Relaxed structures from a DFT study of N on O's site next to a vacancy of O in ZnO (P63mc)

They can include metastable forms, forms that only their symmetry keeps from distorting, and reference structures, such as a clean host or a free molecule. Many lattices were held, and may come from another functional. Learned potentials proposed many of the starting structures, and made any amorphous part.

A supercell with the defect (1 N, 68 O and 70 Zn atoms, charge +2, net moment 1 μB), relaxed in HSE06:
139
Lattice="0 11.2078 -5.2115 8.0885 -8.4059 -5.2115 -8.0885 -8.4059 -5.2115" pbc="T T T"
O 0.005 -9.349 -13.664
O -0.022 -3.72 -13.662
Zn 0.004 -7.48 -13.011
Zn -1.618 -4.668 -13.013
Zn 1.583 -4.661 -13.019
Zn -3.235 -1.876 -13.007
Zn -0.009 -1.865 -13.014
Zn 3.224 -1.882 -13.013
O -1.612 -10.275 -11.062
O 1.616 -10.299 -11.057
O -3.221 -7.477 -11.055
O -4.846 0.934 -11.071
O 4.883 0.95 -11.073
O -0.032 -13.04 -11.021
O 0.007 -7.49 -11.045
O 3.233 -7.48 -11.034
O -1.621 -4.675 -11.041
O 1.614 -4.671 -11.049
O -3.237 -1.875 -11.037
O 0.003 -1.872 -11.043
O 3.245 -1.869 -11.046
O -1.602 0.936 -11.014
O 1.626 0.941 -11.015
Zn -0.024 -14.926 -10.428
Zn -1.669 -12.11 -10.363
Zn 1.633 -12.143 -10.371
Zn 0.005 -9.35 -10.409
Zn -1.602 -6.542 -10.427
Zn 1.608 -6.534 -10.426
Zn -3.233 -3.743 -10.418
Zn -0.004 -3.739 -10.421
Zn 3.227 -3.738 -10.426
Zn -4.844 -0.935 -10.427
Zn -1.615 -0.949 -10.429
Zn 1.62 -0.946 -10.433
Zn 4.852 -0.921 -10.437
Zn -6.42 1.856 -10.367
Zn -3.23 1.865 -10.434
Zn 0.01 1.866 -10.378
Zn 3.259 1.878 -10.44
Zn 6.492 1.854 -10.386
O -4.828 -6.544 -8.494
O 4.847 -6.526 -8.454
O -6.46 -3.735 -8.451
O 6.453 -3.721 -8.457
O 1.62 -0.953 -8.45
O 4.839 -0.914 -8.463
O -3.253 1.879 -8.453
O 3.258 1.883 -8.459
O -1.639 4.68 -8.454
O 1.626 4.682 -8.456
O -1.627 -12.128 -8.409
O 1.617 -12.136 -8.416
O -3.229 -9.341 -8.441
O 0.008 -9.343 -8.432
O 3.243 -9.338 -8.434
O -1.595 -6.534 -8.447
O 1.599 -6.527 -8.447
O -3.253 -3.754 -8.436
O -0.005 -3.736 -8.447
O 3.238 -3.744 -8.449
O -1.628 -0.956 -8.445
O -4.837 -0.917 -8.449
O -6.47 1.869 -8.423
O 6.487 1.868 -8.433
O -4.867 4.656 -8.424
O 4.854 4.67 -8.425
O -0.002 1.869 -8.347
Zn -1.675 0.898 -7.88
Zn 1.679 0.904 -7.891
Zn -0.004 3.802 -7.879
Zn -4.815 -10.328 -7.837
Zn -1.604 -10.263 -7.784
Zn 1.616 -10.269 -7.785
Zn 4.827 -10.336 -7.835
Zn -3.175 -7.472 -7.835
Zn 0.003 -7.479 -7.801
Zn 3.175 -7.466 -7.828
Zn -4.849 -4.691 -7.808
Zn -1.614 -4.667 -7.825
Zn 1.608 -4.66 -7.823
Zn 4.838 -4.658 -7.8
Zn -3.242 -1.888 -7.819
Zn -0.002 -1.878 -7.831
Zn 3.242 -1.879 -7.832
Zn -6.437 -1.816 -7.818
Zn 6.439 -1.804 -7.822
Zn -4.852 0.941 -7.795
Zn 4.865 0.946 -7.817
Zn -3.239 3.736 -7.806
Zn 3.233 3.744 -7.818
Zn -1.62 6.547 -7.827
Zn 1.617 6.546 -7.824
Zn -6.123 -7.682 -7.715
Zn 6.1 -7.694 -7.669
O -3.241 -7.477 -5.857
O 3.242 -7.463 -5.855
N -6.545 -7.44 -5.901
O 3.252 -1.872 -5.853
O 1.636 0.924 -5.859
O 0 -7.485 -5.814
O 6.435 -7.463 -5.822
O -4.892 -4.735 -5.833
O -1.629 -4.675 -5.845
O 1.609 -4.667 -5.845
O 4.852 -4.665 -5.835
O -3.255 -1.892 -5.835
O -0.008 -1.872 -5.849
O -1.64 0.917 -5.845
Zn -0.003 1.868 -5.761
O -3.23 3.739 -5.832
O 3.227 3.741 -5.841
O -0.004 3.762 -5.845
O -1.606 6.563 -5.846
O 1.618 6.55 -5.841
O 0.045 9.39 -5.839
Zn 1.622 -0.961 -5.27
Zn 3.26 1.874 -5.26
Zn -4.823 -6.574 -5.154
Zn -1.619 -6.537 -5.226
Zn 1.62 -6.531 -5.227
Zn 4.814 -6.506 -5.166
Zn -3.254 -3.766 -5.231
Zn -0.01 -3.743 -5.22
Zn 3.221 -3.736 -5.224
Zn -1.629 -0.966 -5.242
Zn -4.863 -0.943 -5.205
Zn 4.86 -0.933 -5.213
Zn -3.252 1.878 -5.227
Zn -1.633 4.699 -5.233
Zn 1.629 4.687 -5.231
Zn 0.011 7.493 -5.221
O -3.251 -3.766 -3.254
O 1.636 -0.965 -3.29
O 3.241 -3.76 -3.246
O -0.002 -3.728 -3.235
O -1.608 -0.954 -3.249
Zn 0.023 -1.876 -2.604
Zn -0.007 4.175 -2.446
